Relaxed crystal structures

ScMn6Si6 (P6/mmm), relaxed in r2SCAN:
{"group": "P6/mmm", "cell": {"a": 4.992, "c": 7.818}, "sites": [["Sc", "1a", 0, 0, 0], ["Mn", "6i", 0.5, 0, 0.2502], ["Si", "2c", "1/3", "2/3", 0], ["Si", "2d", "1/3", "2/3", 0.5], ["Si", "2e", 0, 0, 0.3452]]}

GdMn6Ge6 (P6/mmm), relaxed in r2SCAN:
{"group": "P6/mmm", "cell": {"a": 5.166, "c": 8.2}, "sites": [["Gd", "1a", 0, 0, 0], ["Mn", "6i", 0.5, 0, 0.2524], ["Ge", "2c", "1/3", "2/3", 0], ["Ge", "2d", "1/3", "2/3", 0.5], ["Ge", "2e", 0, 0, 0.3454]]}

LuMn6Ge6 (P6/mmm), relaxed in r2SCAN:
{"group": "P6/mmm", "cell": {"a": 5.153, "c": 8.113}, "sites": [["Lu", "1a", 0, 0, 0], ["Mn", "6i", 0.5, 0, 0.2507], ["Ge", "2c", "1/3", "2/3", 0], ["Ge", "2d", "1/3", "2/3", 0.5], ["Ge", "2e", 0, 0, 0.3425]]}
